Relaxed structures: I41md NbP(101) on Fm-3m Au(111)

4 cells of NbP(101) on 11 of Au(111), with [13-1] along [2-31]; the film is strained by +3.1% and −1.4% in the plane and −0.5% along its normal. The learned potential PET-MAD placed the film on the substrate, for up to three pairs of terminations. DFT then relaxed up to 6 Å on each side of the interface, with the rest of the substrate held and the rest of the film rigid, and the same atoms of each slab alone.

The interface (55 Au, 32 Nb and 32 P atoms), relaxed in r2SCAN+rVV10:
119
Lattice="-1.4537 7.5535 0 -10.1757 -2.5178 0 0 0 38.4" pbc="T T F"
Au -10.174 -0.842 7.563
Au -7.267 -0.842 7.563
Au -4.36 -0.842 7.563
Au -8.721 1.676 7.563
Au -5.813 1.676 7.563
Au -2.906 1.676 7.563
Au -10.174 4.194 7.563
Au -7.267 4.194 7.563
Au -4.36 4.194 7.563
Au -1.452 4.194 7.563
Au -2.906 6.712 7.563
Au -8.722 -0.004 9.991
Au -5.814 -0.004 9.991
Au -2.907 -0.004 9.991
Au -10.176 2.514 9.991
Au -7.268 2.514 9.991
Au -4.361 2.514 9.991
Au -1.454 2.514 9.991
Au -8.722 5.032 9.991
Au -5.814 5.032 9.991
Au -2.907 5.032 9.991
Au -1.454 7.549 9.991
Au -8.722 -1.679 12.362
Au -10.176 0.839 12.362
Au -7.268 0.839 12.362
Au -4.361 0.839 12.362
Au -1.454 0.839 12.362
Au -8.722 3.357 12.362
Au -5.815 3.357 12.362
Au -2.907 3.357 12.362
Au -7.268 5.875 12.362
Au -4.361 5.875 12.362
Au -1.454 5.875 12.362
Au -10.198 -0.828 14.651
Au -5.759 1.602 14.684
Au -8.738 1.673 14.652
Au -2.867 1.776 14.72
Au -7.281 4.157 14.702
Au -4.347 4.233 14.678
Au -2.9 6.754 14.655
Au -7.188 -0.908 14.787
Au -10.135 4.207 14.776
Au -4.33 -0.792 14.859
Au -1.405 4.245 14.901
Au -8.793 0.013 16.872
Au -7.197 2.314 16.922
Au -10.167 -2.453 16.986
Au -5.994 4.933 17.031
Au -3.097 5.272 17.022
Au -2.755 0.372 17.149
Au -4.273 2.622 17.053
Au -9.936 2.817 17.372
Au -1.407 3.073 17.6
Au -5.393 -0.085 17.729
Au -8.631 5.229 17.666
P -8.959 -1.279 19.074
P -6.848 1.261 19.144
P -4.652 3.736 19.141
P -2.375 6.22 19.125
Nb -4.836 6.188 19.443
Nb -9.331 1.117 19.482
Nb -1.252 1.081 19.506
Nb -7.127 3.666 19.494
Nb -2.389 4.029 20.244
Nb -10.365 4.064 20.238
Nb -6.782 -0.945 20.297
Nb -4.611 1.546 20.268
P -2.733 0.169 21.287
P -8.54 2.679 21.285
P -0.544 2.666 21.299
P -6.338 5.226 21.26
P -8.2 -1.929 22.119
P -6.018 0.606 22.132
P -3.833 3.114 22.108
P -1.65 5.617 22.089
Nb -8.55 0.512 22.601
Nb -0.553 0.506 22.603
Nb -6.369 3.045 22.598
Nb -4.188 5.555 22.599
Nb -3.844 0.953 23.416
Nb -9.663 3.468 23.409
Nb -1.666 3.469 23.415
Nb -7.478 5.988 23.41
P -9.987 -0.453 24.474
P -1.992 -0.453 24.474
P -7.806 2.065 24.474
P -5.626 4.583 24.474
P -5.286 -0.013 25.284
P -11.1 2.505 25.284
P -3.105 2.505 25.284
P -8.92 5.022 25.284
Nb -7.806 -0.094 25.782
Nb -5.626 2.423 25.782
Nb -11.441 4.941 25.782
Nb -3.445 4.941 25.782
Nb -3.116 0.359 26.605
Nb -8.931 2.877 26.605
Nb -0.936 2.877 26.605
Nb -6.75 5.395 26.605
P -9.237 -1.062 27.614
P -7.057 1.456 27.614
P -4.876 3.973 27.614
P -2.696 6.491 27.614
P -4.56 -0.612 28.523
P -10.375 1.906 28.523
P -2.379 1.906 28.523
P -8.194 4.424 28.523
Nb -7.11 -0.657 28.997
Nb -4.929 1.861 28.997
Nb -10.744 4.378 28.997
Nb -2.749 4.378 28.997
Nb -10.304 -0.314 29.632
Nb -2.309 -0.314 29.632
Nb -8.123 2.204 29.632
Nb -5.943 4.721 29.632
P -8.608 -1.502 30.843
P -6.428 1.016 30.843
P -4.247 3.533 30.843
P -2.067 6.051 30.843

The strained slab of I41md NbP(101) alone (32 Nb and 32 P atoms), relaxed in r2SCAN+rVV10:
64
Lattice="-1.4537 7.5535 0 -10.1757 -2.5178 0 0 0 25.6" pbc="T T F"
P -8.911 -1.323 6.882
P -6.731 1.194 6.882
P -4.55 3.712 6.882
P -2.37 6.23 6.882
Nb -9.179 1.068 7.384
Nb -1.183 1.068 7.384
Nb -6.998 3.586 7.384
Nb -4.818 6.104 7.384
Nb -6.771 -0.951 8.139
Nb -4.59 1.567 8.139
Nb -10.405 4.085 8.139
Nb -2.41 4.085 8.139
P -2.707 0.173 9.135
P -8.522 2.691 9.135
P -0.526 2.691 9.135
P -6.341 5.208 9.135
P -8.18 -1.925 9.992
P -5.999 0.593 9.992
P -3.819 3.111 9.992
P -1.638 5.629 9.992
Nb -8.534 0.521 10.467
Nb -0.539 0.521 10.467
Nb -6.353 3.039 10.467
Nb -4.173 5.557 10.467
Nb -3.821 0.945 11.28
Nb -9.636 3.463 11.28
Nb -1.64 3.463 11.28
Nb -7.455 5.981 11.28
P -9.969 -0.453 12.343
P -1.974 -0.453 12.343
P -7.789 2.065 12.343
P -5.608 4.583 12.343
P -5.268 -0.013 13.153
P -11.082 2.505 13.153
P -3.087 2.505 13.153
P -8.902 5.023 13.153
Nb -7.789 -0.094 13.65
Nb -5.608 2.423 13.65
Nb -11.423 4.941 13.65
Nb -3.428 4.941 13.65
Nb -3.098 0.36 14.474
Nb -8.913 2.877 14.474
Nb -0.918 2.877 14.474
Nb -6.733 5.395 14.474
P -9.22 -1.062 15.483
P -7.039 1.456 15.483
P -4.859 3.974 15.483
P -2.678 6.492 15.483
P -4.542 -0.612 16.392
P -10.357 1.906 16.392
P -2.362 1.906 16.392
P -8.176 4.424 16.392
Nb -7.092 -0.657 16.866
Nb -4.912 1.861 16.866
Nb -10.726 4.379 16.866
Nb -2.731 4.379 16.866
Nb -10.286 -0.314 17.501
Nb -2.291 -0.314 17.501
Nb -8.106 2.204 17.501
Nb -5.925 4.722 17.501
P -8.59 -1.502 18.712
P -6.41 1.016 18.712
P -4.229 3.533 18.712
P -2.049 6.051 18.712

The interface (55 Au, 32 Nb and 32 P atoms), relaxed in r2SCAN+rVV10:
119
Lattice="-1.4537 7.5535 0 -10.1757 -2.5178 0 0 0 35.84" pbc="T T F"
Au -10.174 -0.842 6.507
Au -7.267 -0.842 6.507
Au -4.36 -0.842 6.507
Au -8.721 1.676 6.507
Au -5.813 1.676 6.507
Au -2.906 1.676 6.507
Au -10.174 4.194 6.507
Au -7.267 4.194 6.507
Au -4.36 4.194 6.507
Au -1.452 4.194 6.507
Au -2.906 6.712 6.507
Au -8.722 -0.004 8.935
Au -5.814 -0.004 8.935
Au -2.907 -0.004 8.935
Au -10.176 2.514 8.935
Au -7.268 2.514 8.935
Au -4.361 2.514 8.935
Au -1.454 2.514 8.935
Au -8.722 5.032 8.935
Au -5.814 5.032 8.935
Au -2.907 5.032 8.935
Au -1.454 7.549 8.935
Au -8.722 -1.679 11.306
Au -10.176 0.839 11.306
Au -7.268 0.839 11.306
Au -4.361 0.839 11.306
Au -1.454 0.839 11.306
Au -8.722 3.357 11.306
Au -5.815 3.357 11.306
Au -2.907 3.357 11.306
Au -7.268 5.875 11.306
Au -4.361 5.875 11.306
Au -1.454 5.875 11.306
Au -4.354 -0.801 13.607
Au -8.738 1.663 13.586
Au -7.268 4.214 13.559
Au -10.205 -0.889 13.664
Au -7.241 -0.838 13.704
Au -5.759 1.649 13.691
Au -2.893 1.684 13.729
Au -10.173 4.206 13.702
Au -4.277 4.172 13.653
Au -1.43 4.184 13.725
Au -2.864 6.699 13.78
Au -7.245 2.536 15.808
Au -5.797 4.993 15.785
Au -8.754 -0.015 15.93
Au -3.128 -0.07 16.003
Au -1.525 2.489 16.101
Au -10.109 2.614 16.056
Au -8.663 5.128 16.102
Au -4.378 2.569 16.221
Au -2.793 5.064 16.187
Au -11.522 5.014 16.31
Au -5.974 0.098 16.376
P -1.976 0.744 17.905
P -10.039 0.793 17.861
P -7.893 3.287 17.941
P -5.675 5.708 17.997
P -9.002 -2.18 18.624
P -4.606 2.841 18.647
P -2.482 5.351 18.613
P -6.757 0.347 18.693
Nb -4.237 0.39 19.107
Nb -10.096 2.946 19.116
Nb -2.076 2.926 19.105
Nb -7.9 5.463 19.139
Nb -8.95 -0.045 19.92
Nb -0.947 -0.066 19.959
Nb -6.742 2.479 19.962
Nb -4.553 4.966 19.994
P -4.97 -1.154 21.001
P -10.799 1.36 20.988
P -2.795 1.363 20.994
P -8.623 3.876 20.995
P -9.682 -1.601 21.825
P -7.503 0.909 21.823
P -5.317 3.423 21.852
P -3.132 5.95 21.851
Nb -7.146 -1.524 22.308
Nb -4.963 0.991 22.314
Nb -10.779 3.512 22.314
Nb -2.781 3.508 22.317
Nb -9.672 0.562 23.133
Nb -1.677 0.562 23.133
Nb -7.492 3.08 23.133
Nb -5.311 5.598 23.133
P -5.713 -0.549 24.187
P -3.532 1.969 24.187
P -9.347 4.487 24.187
P -1.352 4.487 24.187
P -10.452 -0.949 25.005
P -8.272 1.569 25.005
P -6.091 4.086 25.005
P -3.911 6.604 25.005
Nb -7.918 -0.884 25.463
Nb -5.737 1.634 25.463
Nb -3.557 4.152 25.463
Nb -1.376 6.67 25.463
Nb -10.414 1.172 26.366
Nb -2.419 1.172 26.366
Nb -8.234 3.69 26.366
Nb -6.053 6.208 26.366
P -6.493 0.089 27.26
P -4.313 2.607 27.26
P -10.127 5.125 27.26
P -2.132 5.125 27.26
P -3.148 -0.375 28.361
P -8.962 2.143 28.361
P -0.967 2.143 28.361
P -6.782 4.661 28.361
Nb -8.561 -0.352 28.59
Nb -6.381 2.165 28.59
Nb -4.2 4.683 28.59
Nb -2.02 7.201 28.59
Nb -5.485 -0.575 29.294
Nb -3.304 1.942 29.294
Nb -9.119 4.46 29.294
Nb -1.123 4.46 29.294

The strained slab of I41md NbP(101) alone (32 Nb and 32 P atoms), relaxed in r2SCAN+rVV10:
64
Lattice="-1.4537 7.5535 0 -10.1757 -2.5178 0 0 0 25.6" pbc="T T F"
P -10.018 0.645 7.106
P -2.023 0.645 7.106
P -7.838 3.163 7.106
P -5.657 5.68 7.106
P -6.74 0.231 7.908
P -4.559 2.749 7.908
P -10.374 5.267 7.908
P -2.379 5.267 7.908
Nb -4.205 0.315 8.324
Nb -10.02 2.833 8.324
Nb -2.025 2.833 8.324
Nb -7.84 5.351 8.324
Nb -8.9 -0.121 9.111
Nb -0.905 -0.121 9.111
Nb -6.72 2.397 9.111
Nb -4.539 4.915 9.111
P -4.944 -1.218 10.218
P -10.759 1.3 10.218
P -2.763 1.3 10.218
P -8.578 3.817 10.218
P -9.664 -1.65 11.056
P -7.484 0.868 11.056
P -5.303 3.385 11.056
P -3.123 5.903 11.056
Nb -7.12 -1.58 11.544
Nb -4.94 0.937 11.544
Nb -10.755 3.455 11.544
Nb -2.76 3.455 11.544
Nb -9.645 0.501 12.362
Nb -1.65 0.501 12.362
Nb -7.465 3.019 12.362
Nb -5.284 5.537 12.362
P -5.686 -0.61 13.417
P -3.505 1.908 13.417
P -9.32 4.426 13.417
P -1.325 4.426 13.417
P -10.425 -1.011 14.234
P -8.245 1.507 14.234
P -6.064 4.025 14.234
P -3.884 6.543 14.234
Nb -7.891 -0.945 14.692
Nb -5.71 1.572 14.692
Nb -3.53 4.09 14.692
Nb -1.349 6.608 14.692
Nb -10.387 1.11 15.595
Nb -2.392 1.11 15.595
Nb -8.207 3.628 15.595
Nb -6.026 6.146 15.595
P -6.466 0.028 16.489
P -4.286 2.546 16.489
P -10.1 5.063 16.489
P -2.105 5.064 16.489
P -3.121 -0.437 17.59
P -8.935 2.081 17.59
P -0.94 2.081 17.59
P -6.755 4.599 17.59
Nb -8.534 -0.414 17.819
Nb -6.354 2.104 17.819
Nb -4.173 4.622 17.819
Nb -1.993 7.14 17.819
Nb -5.457 -0.637 18.523
Nb -3.277 1.881 18.523
Nb -9.092 4.399 18.523
Nb -1.096 4.399 18.523
